Relaxed crystal structures

TaPd7 (I4/mmm), relaxed in r2SCAN:
{"group": "I4/mmm", "cell": {"a": 3.951, "c": 15.467}, "sites": [["Ta", "2a", 0, 0, 0], ["Pd", "2b", 0, 0, 0.5], ["Pd", "4e", 0, 0, 0.2518], ["Pd", "8g", 0, 0.5, 0.1208]]}

TaPd7 (C2/m), relaxed in r2SCAN:
{"group": "C2/m", "cell": {"a": 8.796, "b": 3.926, "c": 7.806, "beta": 116.56}, "sites": [["Ta", "2a", 0, 0, 0], ["Pd", "2c", 0, 0, 0.5], ["Pd", "4i", 0.5003, 0, 0.243], ["Pd", "4i", 0.7499, 0, 0.1242], ["Pd", "4i", 0.2477, 0, 0.37]]}

Ba2Pd5As3 (Ibam), relaxed in r2SCAN:
{"group": "Ibam", "cell": {"a": 10.109, "b": 12.771, "c": 6.572}, "sites": [["Ba", "8j", 0.2462, 0.3708, 0], ["Pd", "4a", 0, 0, 0.25], ["Pd", "8g", 0, 0.2257, 0.25], ["Pd", "8j", 0.1171, 0.6157, 0], ["As", "4b", 0.5, 0, 0.25], ["As", "8j", 0.1279, 0.1205, 0]]}

Tm3Pd8Sb4 (Fm-3m), relaxed in r2SCAN:
{"group": "Fm-3m", "cell": {"a": 13.102}, "sites": [["Tm", "24e", 0.2263, 0, 0], ["Pd", "32f", 0.1662, 0.1662, 0.1662], ["Pd", "32f", 0.3814, 0.3814, 0.3814], ["Sb", "4a", 0, 0, 0], ["Sb", "4b", 0.5, 0.5, 0.5], ["Sb", "24d", 0, 0.25, 0.25]]}

Tm3Pd8Sb4 (Fm-3m), relaxed in PBEsol:
{"group": "Fm-3m", "cell": {"a": 12.993}, "sites": [["Tm", "24e", 0.2254, 0, 0], ["Pd", "32f", 0.1663, 0.1663, 0.1663], ["Pd", "32f", 0.3812, 0.3812, 0.3812], ["Sb", "4a", 0, 0, 0], ["Sb", "4b", 0.5, 0.5, 0.5], ["Sb", "24d", 0, 0.25, 0.25]]}

Li3Pd3Tl2 (R3m), relaxed in r2SCAN:
{"group": "R3m", "cell": {"a": 4.512, "c": 22.296}, "sites": [["Li", "3a", 0, 0, 0], ["Li", "3a", 0, 0, 0.1276], ["Li", "3a", 0, 0, 0.5055], ["Pd", "3a", 0, 0, 0.3771], ["Pd", "3a", 0, 0, 0.629], ["Pd", "3a", 0, 0, 0.8774], ["Tl", "3a", 0, 0, 0.2527], ["Tl", "3a", 0, 0, 0.7533]]}
